Relaxed surfaces of Co3Cu5 (R-3m)

Miller indices refer to the conventional cell with roughly a = 2.5 Å, c = 50.6 Å. A slab's termination, or an adsorbate's site, needn't be the most stable one. Unless it was free, the lattice is the bulk crystal's, which may come from another functional.

A (0001) slab (3 Co and 5 Cu atoms, net moment 1.9 μB), relaxed in r2SCAN with the first 4 atoms held:
8
Lattice="2.4868 0 0 -1.2434 2.1536 0 0 0 28.8858" pbc="T T F"
Cu 0 1.436 11.289
Co 0 0 13.401
Cu 1.243 0.718 15.507
Cu 0 1.436 17.606
Cu 0 0 7.101
Co 1.243 0.718 9.178
Co 0 0 19.708
Cu 1.243 0.718 21.783

A (01-18) slab (18 Co and 30 Cu atoms, net moment 10.9 μB), relaxed in r2SCAN:
48
Lattice="2.4868 0 0 0 17.7967 0 0 0 24.3369" pbc="T T F"
Cu 1.243 0.851 7.027
Cu 0 3.072 7.022
Cu 0 11.974 7.048
Cu 1.243 14.198 7.038
Cu 0 7.508 7.071
Co 1.243 5.27 7.184
Co 1.243 9.724 7.219
Co 0 16.403 7.187
Cu 0 0.165 9.095
Cu 1.243 2.371 9.066
Co 0 4.579 9.119
Cu 1.243 6.831 9.128
Cu 1.243 11.296 9.117
Cu 0 13.5 9.087
Co 1.243 15.707 9.124
Co 0 9.045 9.155
Cu 0 1.666 11.118
Co 1.243 3.884 11.14
Cu 1.243 12.799 11.14
Cu 1.243 17.241 11.142
Cu 0 6.118 11.154
Co 1.243 8.348 11.182
Cu 0 10.579 11.167
Co 0 15.015 11.159
Cu 1.243 0.963 13.17
Co 0 3.194 13.155
Cu 1.243 5.424 13.183
Co 0 7.658 13.197
Cu 1.243 9.876 13.219
Cu 0 12.098 13.195
Co 1.243 14.324 13.178
Cu 0 16.54 13.196
Cu 0 0.246 15.22
Co 1.243 2.496 15.182
Cu 0 4.71 15.209
Co 1.243 6.963 15.218
Cu 1.243 11.377 15.242
Co 0 13.632 15.213
Cu 1.243 15.839 15.25
Cu 0 9.171 15.271
Co 0 1.818 17.118
Co 0 6.271 17.153
Co 1.243 12.935 17.15
Cu 1.243 4.033 17.266
Cu 1.243 8.469 17.315
Cu 0 10.691 17.31
Cu 0 15.141 17.299
Cu 1.243 17.364 17.289

A (01-15) slab (15 Co and 25 Cu atoms, net moment 9.1 μB), relaxed in r2SCAN with the first 16 atoms held:
40
Lattice="2.4868 0 0 1.2434 17.2227 0 0 0 24.407" pbc="T T F"
Cu 1.243 3.064 10.226
Cu 2.487 0.862 10.491
Co 2.487 15.876 10.755
Cu 1.243 13.668 11.018
Cu 2.487 11.466 11.283
Co 1.243 9.256 11.546
Cu 2.487 7.04 11.808
Co 1.243 4.825 12.07
Cu 2.487 2.615 12.333
Cu 1.243 0.413 12.597
Co 1.243 15.427 12.861
Cu 2.487 13.219 13.124
Cu 1.243 11.017 13.389
Co 2.487 8.808 13.652
Cu 1.243 6.592 13.914
Co 2.487 4.376 14.176
Cu 2.486 12.258 7.101
Co 1.243 10.112 7.472
Cu 2.487 7.909 7.582
Co 1.244 5.711 7.968
Cu 2.488 3.517 8.1
Cu 1.247 1.33 8.36
Co 1.238 16.351 8.749
Cu 2.482 14.158 8.814
Cu 1.242 11.97 9.18
Co 2.486 9.708 9.47
Cu 1.243 7.503 9.707
Co 2.487 5.267 9.973
Cu 1.243 2.146 14.448
Cu 1.243 17.185 14.722
Co 2.486 14.983 14.946
Cu 1.243 12.72 15.223
Cu 2.487 10.535 15.589
Co 1.243 8.349 15.662
Cu 2.487 6.145 16.04
Co 1.243 3.929 16.172
Cu 2.487 1.721 16.579
Cu 2.486 16.751 16.84
Co 1.242 14.562 16.949
Cu 2.486 12.419 17.302

A (0 1 -1 11) slab (18 Co and 30 Cu atoms, net moment 11 μB), relaxed in r2SCAN with the first 18 atoms held:
48
Lattice="2.4868 0 0 1.2434 18.6037 0 0 0 25.5991" pbc="T T F"
Cu 2.487 11.673 10.729
Cu 1.243 13.878 10.97
Co 2.487 16.089 11.214
Cu 1.243 18.307 11.461
Co 1.243 1.921 11.707
Cu 2.487 4.132 11.951
Cu 1.243 6.337 12.192
Co 2.487 8.548 12.436
Cu 1.243 10.759 12.679
Cu 2.487 12.964 12.92
Co 1.243 15.175 13.164
Cu 2.487 17.393 13.411
Co 2.487 1.007 13.657
Cu 1.243 3.218 13.901
Cu 2.487 5.423 14.142
Co 1.243 7.634 14.386
Cu 2.487 9.845 14.629
Cu 1.243 12.05 14.87
Cu 1.303 15.816 7.133
Co 2.548 17.953 7.436
Cu 2.489 1.57 7.552
Co 1.25 3.744 7.933
Cu 2.469 5.983 8.019
Cu 1.224 8.177 8.256
Co 2.468 10.34 8.649
Cu 1.254 12.566 8.729
Cu 2.506 14.73 8.968
Co 1.235 16.96 9.302
Cu 1.234 0.629 9.525
Co 2.475 2.834 9.78
Cu 1.233 5.074 10.002
Cu 2.48 7.258 10.222
Co 1.245 9.442 10.499
Co 2.492 14.277 15.092
Cu 1.246 16.471 15.354
Co 1.243 0.105 15.59
Cu 2.477 2.294 15.869
Cu 1.23 4.486 16.085
Co 2.474 6.757 16.302
Cu 1.255 8.994 16.632
Cu 2.495 11.162 16.869
Co 1.23 13.397 16.943
Cu 2.483 15.575 17.33
Co 1.214 17.804 17.446
Cu 1.217 1.357 17.83
Cu 2.468 3.542 18.067
Co 1.282 5.762 18.16
Cu 2.528 7.9 18.467
